Relaxed surfaces of MgSiCu2Te4 (I-42m)

Miller indices refer to the conventional cell with roughly a = 6.1 Å, c = 11.7 Å. A slab's termination, or an adsorbate's site, needn't be the most stable one. Unless it was free, the lattice is the bulk crystal's, which may come from another functional.

A (001) slab (6 Cu, 3 Mg, 3 Si and 12 Te atoms), relaxed in r2SCAN+rVV10:
24
Lattice="6.11 0 0 0 6.11 0 0 0 31.932" pbc="T T F"
Cu 0 3.055 8.439
Te 4.268 1.505 8.48
Te 1.842 4.605 8.48
Mg 0 0 10.03
Si 3.055 3.055 10.103
Te 1.613 1.647 11.662
Te 4.497 4.463 11.662
Cu 3.055 0 13.003
Cu 0 3.055 13.057
Te 4.686 1.411 14.401
Te 1.424 4.699 14.401
Si 0 0 15.966
Mg 3.055 3.055 15.966
Te 1.424 1.411 17.531
Te 4.686 4.699 17.531
Cu 3.055 0 18.929
Cu 0 3.055 18.875
Te 4.497 1.647 20.27
Te 1.613 4.463 20.27
Si 3.055 3.055 21.829
Mg 0 0 21.902
Te 1.842 1.505 23.452
Cu 0 3.055 23.493
Te 4.268 4.605 23.452

A (001) slab (6 Cu, 3 Mg, 3 Si and 12 Te atoms), relaxed in r2SCAN+rVV10 with the first 12 atoms held:
24
Lattice="6.11 0 0 0 6.11 0 0 0 30.562" pbc="T T F"
Te 1.418 1.418 11.661
Te 4.692 4.692 11.661
Cu 3.055 0 13.031
Cu 0 3.055 13.031
Te 4.473 1.637 14.401
Te 1.637 4.473 14.401
Mg 0 0 15.966
Si 3.055 3.055 15.966
Te 1.637 1.637 17.531
Te 4.473 4.473 17.531
Cu 3.055 0 18.901
Cu 0 3.055 18.901
Cu 3.055 0 7.44
Cu 0 3.055 7.44
Te 4.583 1.527 8.395
Te 1.527 4.583 8.395
Si 0 0 10.043
Mg 3.055 3.055 10.166
Te 4.693 1.417 20.249
Te 1.417 4.693 20.249
Si 0 0 21.873
Mg 3.055 3.055 21.903
Te 1.387 1.387 23.406
Te 4.723 4.723 23.406

A (101) slab (12 Cu, 6 Mg, 6 Si and 24 Te atoms), relaxed in r2SCAN+rVV10 with the first 22 atoms held:
48
Lattice="7.2891 0 0 -2.1675 11.0949 0 0 0 30.5801" pbc="T T F"
Te 0.072 1.77 11.85
Te 2.633 7.317 11.85
Mg 4.728 1.182 12.58
Mg 0 6.73 12.58
Te 3.468 3.567 13.31
Te -1.261 9.115 13.31
Cu 1.084 2.864 13.935
Cu 3.645 8.412 13.935
Te -0.112 4.978 14.755
Te 2.449 10.525 14.755
Si 4.728 4.547 15.29
Si 0 10.094 15.29
Te 0.907 1.143 15.825
Te 3.468 6.69 15.825
Cu 5.812 0.682 16.645
Cu 1.084 6.229 16.645
Te 4.801 2.952 17.27
Te 0.072 8.499 17.27
Mg 2.167 2.364 18
Mg 4.728 7.912 18
Te 0.907 4.75 18.73
Te 3.468 10.297 18.73
Te 1.525 7.886 7.748
Te 6.07 2.647 7.815
Cu 3.935 2.033 9.12
Te 2.383 3.995 9.109
Cu -0.447 7.289 9.097
Te 5.068 9.16 9.139
Mg 6.202 0.521 9.434
Si 2.598 8.74 9.75
Si 0.058 3.474 9.837
Te 1.317 11.003 10.417
Te 5.957 5.478 10.531
Cu -1.228 10.517 11.121
Cu 3.495 4.995 11.158
Cu 5.854 3.953 19.408
Cu 1.073 9.416 19.479
Te 2.149 0.573 20.11
Te 4.516 6.151 20.162
Si 6.971 0.374 20.735
Si 2.047 5.536 20.848
Mg 3.198 8.77 21.136
Cu 3.335 2.317 21.46
Te 5.822 2.466 21.463
Te 0.801 7.697 21.47
Cu 5.6 7.899 21.589
Te 2.151 4.094 22.777
Te 4.897 10 22.814

A (103) slab (8 Cu, 4 Mg, 4 Si and 16 Te atoms), relaxed in r2SCAN+rVV10 with the first 12 atoms held:
32
Lattice="6.11 0 0 -3.055 10.884 0 0 0 27.2321" pbc="T T F"
Mg 3.055 0.594 11.28
Te 1.418 2.817 11.715
Cu 3.055 4.75 12.103
Te 1.637 6.868 12.374
Si 3.055 8.906 12.927
Te 4.692 0.06 13.481
Cu 0 2.177 13.751
Te 4.473 4.11 14.14
Mg 0 6.333 14.575
Te -1.637 8.556 15.01
Cu 0 10.489 15.399
Te 1.637 1.723 15.67
Te 1.22 3.675 7.562
Te 0.972 8.081 7.938
Cu 2.969 2.155 8.27
Mg 2.324 5.93 8.867
Te 4.863 0.907 9.113
Cu 2.584 9.22 9.362
Si -0.08 3.131 9.658
Te -1.383 5.253 10.228
Cu 0.249 7.344 10.27
Te -1.565 9.168 10.878
Si 3.081 3.736 16.247
Te 1.689 5.824 16.736
Cu 3.18 7.879 17.13
Te 1.472 9.821 17.407
Mg -0.038 1.314 17.909
Cu -0.393 5.512 18.051
Te 4.334 3.433 18.406
Si -0.502 9.609 18.895
Te -1.515 7.414 19.228
Te 1.623 0.613 20.051

A (102) slab (10 Cu, 5 Mg, 5 Si and 20 Te atoms), relaxed in r2SCAN+rVV10:
40
Lattice="6.11 0 0 0 16.9466 0 0 0 23.0796" pbc="T T F"
Te 1.28 4.351 6.841
Te 1.7 12.583 6.92
Te 1.515 8.431 7.269
Te 1.565 16.643 7.409
Cu 2.51 6.223 7.941
Cu 2.875 14.545 7.978
Mg 2.452 2.28 8.129
Si 2.306 10.607 8.243
Cu 0.386 3.982 9.177
Cu 0.565 12.171 9.208
Te 4.969 14.327 9.32
Te 4.941 1.836 9.41
Te 4.524 5.785 9.421
Si 0.086 16.57 9.41
Mg 5.998 8.12 9.483
Te 4.491 10.546 9.509
Cu 3.272 1.784 11.323
Te 1.695 3.832 11.39
Si 3.145 5.932 11.54
Mg 3.229 14.405 11.54
Te 1.603 16.729 11.492
Te 1.603 12.082 11.588
Te 1.695 8.032 11.689
Cu 3.272 10.08 11.757
Te 4.491 1.318 13.57
Mg 5.998 3.744 13.597
Te 4.524 6.079 13.659
Te 4.941 10.028 13.67
Si 0.086 12.241 13.67
Te 4.969 14.483 13.76
Cu 0.386 7.883 13.902
Cu 0.565 16.639 13.871
Si 2.306 1.257 14.837
Mg 2.452 9.584 14.951
Cu 2.51 5.641 15.138
Cu 2.875 14.266 15.101
Te 1.565 12.167 15.671
Te 1.515 3.433 15.81
Te 1.28 7.513 16.239
Te 1.7 16.228 16.16
